Relaxed structures from a DFT study of Pb on Si's site at the Frank partial of interstitial type in Si (Fd-3m)

They can include metastable forms and reference structures, such as a clean host or a free molecule. Learned potentials proposed many of the starting structures, and made any amorphous part.

The defect in the dipole's cell (PbSi623, charge -2), relaxed in r2SCAN:
624
Lattice="20.0514 -20.3168 -0.0005 20.2121 20.3168 -0.0013 0 0 15.3992" pbc="T T T"
Si 25.351 -12.393 0.02
Si 18.63 -9.756 0.017
Si 14.106 -9.135 0.002
Si 20.88 -9.017 0.038
Si 14.13 -6.747 0.042
Si 25.56 6.771 0.04
Si 18.808 9.023 0.038
Si 25.596 9.163 0.002
Si 21.059 9.768 0.016
Si 14.342 12.403 0.02
Si 25.367 -10.051 0.058
Si 27.653 -9.523 0.103
Si 27.652 -7.142 0.119
Si 20.904 -6.669 0.079
Si 29.92 -6.566 0.132
Si 23.182 -5.992 0.1
Si 16.362 -5.884 0.066
Si 23.218 -3.624 0.14
Si 16.381 -3.506 0.118
Si 11.806 -2.799 0.119
Si 18.656 -2.733 0.129
Si 21.032 2.748 0.128
Pb 27.944 2.737 0.106
Si 23.307 3.525 0.117
Si 16.45 3.611 0.14
Si 23.328 5.904 0.065
Si 16.498 5.986 0.1
Si 9.775 6.563 0.132
Si 18.777 6.672 0.078
Si 12.041 7.146 0.119
Si 12.04 9.526 0.103
Si 14.325 10.06 0.058
Si 29.94 -4.175 0.179
Si 25.498 -2.934 0.169
Si 18.708 -0.362 0.193
Si 20.98 0.376 0.193
Si 14.165 2.902 0.168
Si 9.756 4.167 0.177
Si 25.47 -0.532 0.289
Si 14.178 0.484 0.281
Si 11.921 -0.288 0.425
Si 27.756 0.034 0.461
Si 8.306 -1.34 1.471
Si 31.37 1.362 1.47
Si 6.019 -1.138 1.596
Si 33.66 1.155 1.601
Si 19.744 -19.145 1.748
Si 35.843 -1.94 1.736
Si 33.733 -1.108 1.654
Si 5.955 1.124 1.653
Si 3.845 1.955 1.736
Si 37.809 1.985 1.73
Si 22.093 18.348 1.729
Si 19.945 19.16 1.747
Si 17.554 -15.988 1.834
Si 6.407 -4.774 1.838
Si 8.522 -3.635 1.84
Si 22.145 16.005 1.833
Si 24.115 -16.061 1.867
Si 19.75 -15.201 1.852
Si 26.438 -13.252 1.944
Si 13.063 -13.19 1.869
Si 19.741 -12.869 1.896
Si 15.246 -12.216 1.888
Si 21.977 -12.146 1.919
Si 15.254 -9.857 1.926
Si 10.797 -9.558 1.891
Si 17.485 -9.011 1.946
Si 10.868 -7.187 1.887
Si 33.334 -4.729 1.897
Si 35.63 -4.241 1.868
Si 31.221 3.666 1.852
Si 6.36 4.74 1.896
Si 33.326 4.799 1.852
Si 28.825 7.213 1.887
Si 22.209 9.028 1.945
Si 28.893 9.585 1.891
Si 24.44 9.88 1.923
Si 17.716 12.157 1.918
Si 24.454 12.239 1.884
Si 19.953 12.883 1.895
Si 26.639 13.215 1.864
Si 13.255 13.261 1.944
Si 19.948 15.215 1.852
Si 28.739 -10.44 2.032
Si 21.998 -9.811 1.961
Si 24.276 -9.189 1.986
Si 31.004 -7.498 2.042
Si 24.297 -6.828 2.023
Si 17.507 -6.649 1.988
Si 26.579 -6.216 2.05
Si 12.974 -6.008 1.971
Si 19.769 -5.882 2.008
Si 12.976 -3.578 2.035
Si 19.879 3.531 2.049
Si 19.919 5.895 2.007
Si 26.703 6.053 1.988
Si 13.109 6.212 2.048
Si 22.181 6.665 1.988
Si 15.389 6.832 2.021
Si 8.691 7.498 2.042
Si 15.415 9.195 1.985
Si 17.692 9.822 1.96
Si 10.956 10.442 2.032
Si 26.612 -3.814 2.088
Si 19.804 -3.519 2.051
Si 22.089 -2.795 2.07
Si 15.229 -2.722 2.051
Si 22.113 -0.418 2.128
Si 17.57 0.429 2.126
Si 24.42 2.738 2.076
Si 17.594 2.804 2.067
Si 10.792 3.159 2.136
Si 13.07 3.806 2.083
Si 28.902 -3.206 2.159
Si 15.307 -0.329 2.179
Si 24.376 0.338 2.187
Si 26.623 3.648 2.182
Si 10.881 0.723 2.425
Si 28.821 -0.799 2.475
Si 8.831 -0.067 3.333
Si 30.861 0.075 3.33
Si 5.043 -1.932 3.543
Si 34.647 1.95 3.545
Si 32.537 -1.585 3.576
Si 2.888 -1.161 3.644
Si 36.801 1.176 3.644
Si 7.156 1.596 3.573
Si 20.759 -18.342 3.677
Si 36.845 -1.139 3.661
Si 2.845 1.153 3.661
Si 18.931 18.357 3.677
Si 20.826 -15.999 3.773
Si 23.044 -15.263 3.795
Si 16.47 -15.218 3.771
Si 16.414 -12.894 3.809
Si 23.071 -12.949 3.84
Si 18.63 -12.093 3.826
Si 11.943 -10.218 3.816
Si 9.718 -6.534 3.802
Si 5.202 -4.222 3.754
Si 9.747 -4.149 3.789
Si 32.249 -3.873 3.819
Si 7.444 3.881 3.817
Si 29.943 4.175 3.777
Si 34.519 4.241 3.765
Si 29.976 6.56 3.8
Si 32.098 7.737 3.794
Si 27.747 10.246 3.817
Si 21.067 12.111 3.824
Si 27.809 12.607 3.795
Si 23.284 12.915 3.806
Si 16.622 12.962 3.84
Si 23.243 15.238 3.763
Si 16.651 15.276 3.795
Si 18.869 16.013 3.772
Si 25.352 -12.394 3.87
Si 25.367 -10.052 3.909
Si 18.634 -9.752 3.868
Si 14.096 -9.145 3.853
Si 20.885 -9.01 3.889
Si 14.127 -6.753 3.893
Si 20.912 -6.66 3.929
Si 16.359 -5.887 3.917
Si 23.327 5.903 3.918
Si 16.497 5.986 3.95
Si 18.777 6.672 3.928
Si 25.553 6.796 3.903
Si 18.807 9.024 3.888
Si 25.59 9.182 3.86
Si 21.059 9.769 3.866
Si 14.325 10.06 3.908
Si 14.342 12.403 3.87
Si 27.653 -9.524 3.954
Si 27.652 -7.144 3.972
Si 29.922 -6.577 3.99
Si 23.192 -5.976 3.951
Si 29.941 -4.19 4.044
Si 23.234 -3.602 3.992
Si 16.379 -3.509 3.969
Si 25.52 -2.898 4.021
Si 11.806 -2.798 3.97
Si 18.653 -2.735 3.98
Si 18.704 -0.364 4.044
Si 20.975 0.374 4.046
Si 21.01 2.746 3.989
Si 27.88 2.818 4.005
Si 14.165 2.902 4.018
Si 23.275 3.522 3.984
Si 16.45 3.611 3.99
Si 9.756 4.167 4.026
Si 9.775 6.563 3.982
Si 12.04 7.146 3.969
Si 12.041 9.526 3.954
Si 25.508 -0.479 4.136
Si 14.178 0.484 4.131
Si 11.921 -0.287 4.274
Si 27.765 0.29 4.28
Si 8.306 -1.339 5.321
Si 31.38 1.352 5.32
Si 6.019 -1.137 5.445
Si 33.669 1.153 5.447
Si 33.736 -1.11 5.505
Si 5.955 1.125 5.503
Si 19.744 -19.144 5.598
Si 35.846 -1.941 5.587
Si 3.845 1.955 5.587
Si 37.809 1.985 5.579
Si 22.092 18.349 5.579
Si 19.945 19.16 5.597
Si 24.117 -16.062 5.716
Si 17.56 -15.988 5.689
Si 19.755 -15.2 5.705
Si 13.055 -13.195 5.715
Si 19.743 -12.867 5.746
Si 15.24 -12.219 5.736
Si 10.796 -9.559 5.74
Si 10.87 -7.188 5.735
Si 6.407 -4.772 5.689
Si 33.335 -4.729 5.747
Si 35.631 -4.242 5.718
Si 8.523 -3.634 5.691
Si 31.169 3.652 5.679
Si 6.361 4.739 5.746
Si 33.288 4.793 5.683
Si 28.821 7.211 5.733
Si 28.896 9.582 5.738
Si 24.451 12.246 5.738
Si 19.952 12.884 5.745
Si 26.638 13.217 5.715
Si 19.948 15.216 5.701
Si 22.144 16.007 5.681
Si 26.439 -13.252 5.794
Si 21.98 -12.143 5.768
Si 15.252 -9.859 5.774
Si 22.001 -9.808 5.811
Si 24.279 -9.184 5.836
Si 17.484 -9.011 5.796
Si 17.508 -6.649 5.838
Si 12.974 -6.008 5.821
Si 26.716 6.029 5.818
Si 22.18 6.666 5.838
Si 22.206 9.029 5.796
Si 15.414 9.195 5.835
Si 17.691 9.822 5.809
Si 24.434 9.889 5.779
Si 17.715 12.158 5.767
Si 13.256 13.261 5.795
Si 28.74 -10.441 5.882
Si 31.006 -7.501 5.898
Si 24.302 -6.821 5.872
Si 26.584 -6.205 5.899
Si 19.77 -5.881 5.858
Si 26.62 -3.799 5.936
Si 12.975 -3.579 5.885
Si 19.805 -3.518 5.9
Si 22.091 -2.792 5.919
Si 15.228 -2.722 5.901
Si 24.458 2.735 5.9
Si 17.586 2.804 5.921
Si 19.867 3.532 5.906
Si 26.714 3.596 5.903
Si 13.068 3.806 5.932
Si 19.916 5.895 5.858
Si 13.108 6.211 5.897
Si 15.388 6.832 5.871
Si 8.692 7.497 5.892
Si 10.957 10.44 5.885
Si 28.899 -3.154 5.99
Si 22.116 -0.417 5.976
Si 15.306 -0.33 6.029
Si 24.379 0.342 6.031
Si 17.567 0.429 5.976
Si 10.79 3.159 5.985
Si 28.808 -0.714 6.281
Si 10.881 0.723 6.274
Si 8.83 -0.067 7.183
Si 30.858 0.082 7.186
Si 5.043 -1.93 7.393
Si 32.534 -1.582 7.424
Si 7.155 1.596 7.423
Si 34.645 1.948 7.395
Si 20.759 -18.342 7.527
Si 2.888 -1.161 7.494
Si 36.844 -1.138 7.512
Si 2.845 1.153 7.511
Si 36.801 1.177 7.494
Si 18.931 18.357 7.527
Si 20.835 -15.999 7.621
Si 23.05 -15.262 7.644
Si 16.453 -15.219 7.613
Si 9.718 -6.535 7.649
Si 5.2 -4.22 7.603
Si 9.748 -4.15 7.638
Si 29.945 4.17 7.629
Si 34.493 4.24 7.598
Si 29.974 6.557 7.646
Si 32.095 7.735 7.642
Si 27.81 12.604 7.643
Si 23.24 15.244 7.613
Si 16.652 15.275 7.645
Si 18.869 16.013 7.622
Si 16.411 -12.896 7.656
Si 23.073 -12.948 7.69
Si 25.353 -12.392 7.719
Si 18.628 -12.094 7.674
Si 11.943 -10.219 7.664
Si 18.634 -9.753 7.717
Si 14.095 -9.145 7.701
Si 20.885 -9.009 7.738
Si 14.128 -6.753 7.741
Si 32.249 -3.869 7.668
Si 7.444 3.881 7.668
Si 25.561 6.776 7.738
Si 18.805 9.025 7.738
Si 25.595 9.168 7.7
Si 21.055 9.771 7.716
Si 27.747 10.242 7.662
Si 21.065 12.112 7.674
Si 14.343 12.403 7.72
Si 23.279 12.923 7.655
Si 16.623 12.961 7.69
Si 25.369 -10.049 7.758
Si 27.655 -9.52 7.803
Si 27.653 -7.139 7.82
Si 20.913 -6.658 7.779
Si 29.919 -6.557 7.833
Si 23.193 -5.974 7.8
Si 16.36 -5.887 7.766
Si 23.237 -3.599 7.841
Si 16.38 -3.508 7.818
Si 11.805 -2.798 7.819
Si 18.655 -2.734 7.829
Si 21.028 2.747 7.828
Si 27.886 2.815 7.816
Si 23.304 3.521 7.816
Si 16.442 3.612 7.84
Si 23.33 5.902 7.764
Si 16.495 5.987 7.799
Si 9.776 6.562 7.832
Si 18.774 6.674 7.778
Si 12.041 7.143 7.82
Si 12.042 9.523 7.804
Si 14.326 10.06 7.758
Si 29.936 -4.159 7.879
Si 25.523 -2.892 7.869
Si 18.706 -0.363 7.893
Si 20.977 0.376 7.893
Si 14.16 2.902 7.868
Si 9.756 4.167 7.876
Si 25.509 -0.473 7.983
Si 14.177 0.484 7.981
Si 11.92 -0.287 8.124
Si 27.766 0.301 8.129
Si 8.306 -1.338 9.17
Si 31.383 1.358 9.173
Si 6.019 -1.137 9.296
Si 33.67 1.154 9.299
Si 19.744 -19.145 9.448
Si 35.842 -1.94 9.437
Si 33.732 -1.109 9.356
Si 5.955 1.125 9.353
Si 3.845 1.955 9.437
Si 37.809 1.985 9.429
Si 22.093 18.349 9.43
Si 19.945 19.16 9.447
Si 17.562 -15.988 9.524
Si 19.756 -15.199 9.547
Si 6.407 -4.771 9.537
Si 8.523 -3.634 9.539
Si 31.171 3.657 9.532
Si 33.29 4.795 9.532
Si 22.144 16.007 9.534
Si 24.117 -16.062 9.567
Si 26.439 -13.252 9.644
Si 13.056 -13.194 9.562
Si 19.744 -12.867 9.594
Si 15.241 -12.218 9.584
Si 21.98 -12.143 9.617
Si 15.253 -9.859 9.622
Si 10.796 -9.558 9.587
Si 17.484 -9.011 9.645
Si 10.87 -7.188 9.583
Si 33.335 -4.728 9.596
Si 35.631 -4.242 9.567
Si 6.361 4.74 9.597
Si 28.821 7.213 9.579
Si 22.206 9.029 9.642
Si 28.896 9.584 9.584
Si 24.433 9.89 9.614
Si 17.715 12.158 9.618
Si 24.451 12.247 9.58
Si 19.952 12.884 9.596
Si 26.638 13.218 9.561
Si 13.256 13.262 9.644
Si 19.948 15.216 9.552
Si 28.739 -10.44 9.731
Si 22.002 -9.807 9.659
Si 24.279 -9.183 9.685
Si 31.004 -7.498 9.738
Si 24.303 -6.82 9.721
Si 17.508 -6.649 9.687
Si 26.585 -6.204 9.748
Si 12.974 -6.008 9.669
Si 19.771 -5.881 9.707
Si 12.975 -3.579 9.733
Si 19.806 -3.518 9.749
Si 15.228 -2.722 9.749
Si 24.457 2.736 9.747
Si 19.867 3.531 9.741
Si 26.714 3.597 9.709
Si 19.916 5.895 9.704
Si 26.716 6.031 9.665
Si 13.108 6.211 9.748
Si 22.179 6.666 9.683
Si 15.388 6.832 9.722
Si 8.692 7.498 9.741
Si 15.415 9.195 9.686
Si 17.691 9.822 9.661
Si 10.956 10.442 9.729
Si 26.622 -3.797 9.784
Si 28.901 -3.15 9.839
Si 22.093 -2.792 9.768
Si 22.116 -0.416 9.825
Si 17.568 0.429 9.825
Si 17.586 2.804 9.764
Si 10.79 3.159 9.837
Si 13.068 3.806 9.784
Si 15.307 -0.33 9.878
Si 24.378 0.343 9.878
Si 28.807 -0.709 10.133
Si 10.881 0.723 10.124
Si 8.831 -0.068 11.033
Si 30.857 0.089 11.038
Si 5.043 -1.932 11.243
Si 34.647 1.95 11.246
Si 32.529 -1.581 11.276
Si 2.888 -1.16 11.345
Si 36.801 1.176 11.344
Si 7.156 1.596 11.273
Si 20.758 -18.342 11.377
Si 36.844 -1.139 11.361
Si 2.845 1.154 11.361
Si 34.524 4.245 11.43
Si 18.931 18.357 11.377
Si 20.827 -15.999 11.471
Si 23.044 -15.263 11.494
Si 16.475 -15.215 11.453
Si 16.416 -12.893 11.502
Si 23.071 -12.949 11.539
Si 18.631 -12.092 11.522
Si 11.943 -10.216 11.512
Si 14.097 -9.144 11.55
Si 9.718 -6.533 11.497
Si 5.202 -4.222 11.453
Si 9.748 -4.149 11.487
Si 32.251 -3.87 11.517
Si 7.444 3.881 11.518
Si 29.946 4.178 11.479
Si 29.976 6.563 11.492
Si 32.099 7.739 11.489
Si 25.589 9.185 11.538
Si 27.747 10.248 11.507
Si 21.067 12.111 11.524
Si 27.809 12.608 11.49
Si 23.284 12.914 11.506
Si 16.622 12.962 11.54
Si 23.243 15.238 11.464
Si 16.651 15.276 11.495
Si 18.869 16.013 11.472
Si 25.352 -12.394 11.569
Si 25.367 -10.051 11.607
Si 18.636 -9.751 11.565
Si 20.886 -9.009 11.587
Si 14.127 -6.753 11.59
Si 20.913 -6.659 11.628
Si 23.193 -5.975 11.649
Si 16.36 -5.887 11.615
Si 27.879 2.82 11.626
Si 23.276 3.522 11.65
Si 23.326 5.904 11.611
Si 16.497 5.986 11.649
Si 18.777 6.672 11.627
Si 25.55 6.8 11.571
Si 18.808 9.024 11.588
Si 21.059 9.769 11.565
Si 14.325 10.061 11.608
Si 14.342 12.404 11.57
Si 27.653 -9.523 11.652
Si 27.652 -7.143 11.668
Si 29.92 -6.57 11.675
Si 29.941 -4.181 11.716
Si 23.237 -3.6 11.69
Si 16.379 -3.508 11.667
Si 25.523 -2.896 11.719
Si 11.806 -2.798 11.668
Si 18.654 -2.735 11.677
Si 18.706 -0.364 11.743
Si 20.977 0.375 11.742
Si 21.011 2.746 11.667
Si 14.165 2.902 11.718
Si 16.45 3.611 11.69
Si 9.756 4.167 11.727
Si 9.775 6.563 11.682
Si 12.04 7.146 11.669
Si 12.04 9.527 11.652
Si 25.507 -0.477 11.829
Si 14.178 0.484 11.831
Si 11.921 -0.287 11.974
Si 27.76 0.297 11.982
Si 8.306 -1.34 13.021
Si 31.381 1.364 13.028
Si 6.019 -1.138 13.146
Si 33.668 1.154 13.15
Si 33.732 -1.109 13.205
Si 5.955 1.124 13.203
Si 19.743 -19.144 13.298
Si 35.842 -1.94 13.286
Si 3.845 1.955 13.286
Si 37.807 1.985 13.28
Si 31.237 3.677 13.344
Si 22.093 18.348 13.279
Si 19.945 19.16 13.297
Si 24.115 -16.061 13.416
Si 17.554 -15.988 13.381
Si 19.75 -15.201 13.401
Si 13.066 -13.184 13.407
Si 19.741 -12.869 13.445
Si 15.249 -12.213 13.431
Si 10.797 -9.556 13.436
Si 10.868 -7.186 13.432
Si 6.407 -4.774 13.388
Si 33.334 -4.728 13.447
Si 35.63 -4.242 13.417
Si 8.523 -3.635 13.389
Si 26.622 3.663 13.423
Si 6.36 4.74 13.446
Si 33.336 4.808 13.359
Si 28.825 7.22 13.424
Si 28.892 9.59 13.431
Si 24.454 12.239 13.435
Si 19.953 12.883 13.445
Si 26.639 13.215 13.413
Si 19.948 15.215 13.402
Si 22.144 16.005 13.383
Si 26.438 -13.252 13.493
Si 21.978 -12.145 13.467
Si 15.256 -9.855 13.471
Si 21.999 -9.81 13.509
Si 24.277 -9.187 13.534
Si 17.486 -9.009 13.494
Si 17.508 -6.647 13.536
Si 12.975 -6.008 13.518
Si 26.7 6.065 13.491
Si 22.181 6.665 13.534
Si 22.209 9.028 13.493
Si 15.415 9.195 13.535
Si 17.692 9.822 13.51
Si 24.44 9.879 13.471
Si 17.716 12.157 13.468
Si 13.255 13.262 13.494
Si 28.739 -10.44 13.581
Si 31.003 -7.496 13.59
Si 24.299 -6.825 13.57
Si 26.582 -6.21 13.596
Si 19.77 -5.881 13.556
Si 26.622 -3.806 13.631
Si 12.975 -3.578 13.583
Si 19.805 -3.518 13.598
Si 22.09 -2.794 13.617
Si 15.229 -2.722 13.599
Si 24.423 2.739 13.573
Si 17.594 2.804 13.618
Si 19.879 3.531 13.598
Si 13.069 3.806 13.633
Si 19.919 5.895 13.555
Si 13.109 6.212 13.597
Si 15.389 6.832 13.571
Si 8.691 7.498 13.591
Si 10.956 10.444 13.581
Si 28.914 -3.187 13.671
Si 22.117 -0.417 13.675
Si 15.307 -0.329 13.728
Si 24.382 0.339 13.727
Si 17.57 0.429 13.675
Si 10.791 3.159 13.686
Si 28.822 -0.772 13.958
Si 10.881 0.723 13.974
Si 8.831 -0.068 14.883
Si 30.846 0.084 14.883
Si 5.043 -1.932 15.093
Si 32.528 -1.578 15.124
Si 7.156 1.596 15.122
Si 34.643 1.948 15.098
Si 20.759 -18.342 15.227
Si 2.888 -1.161 15.194
Si 36.844 -1.138 15.21
Si 2.845 1.153 15.211
Si 36.799 1.177 15.195
Si 18.931 18.357 15.226
Si 20.827 -15.999 15.321
Si 23.044 -15.262 15.344
Si 16.458 -15.22 15.313
Si 9.719 -6.537 15.35
Si 5.202 -4.222 15.303
Si 9.747 -4.151 15.338
Si 34.502 4.241 15.298
Si 30.145 4.292 15.311
Si 30.009 6.631 15.343
Si 32.126 7.769 15.34
Si 27.809 12.603 15.343
Si 23.243 15.238 15.313
Si 16.651 15.276 15.345
Si 18.869 16.013 15.322
Si 16.41 -12.896 15.356
Si 23.07 -12.949 15.389
Si 18.626 -12.097 15.374
Si 11.954 -10.196 15.364
Si 32.25 -3.868 15.369
Si 7.443 3.881 15.367
Si 27.749 10.24 15.363
Si 21.067 12.11 15.374
Si 23.284 12.915 15.355
Si 16.623 12.962 15.39
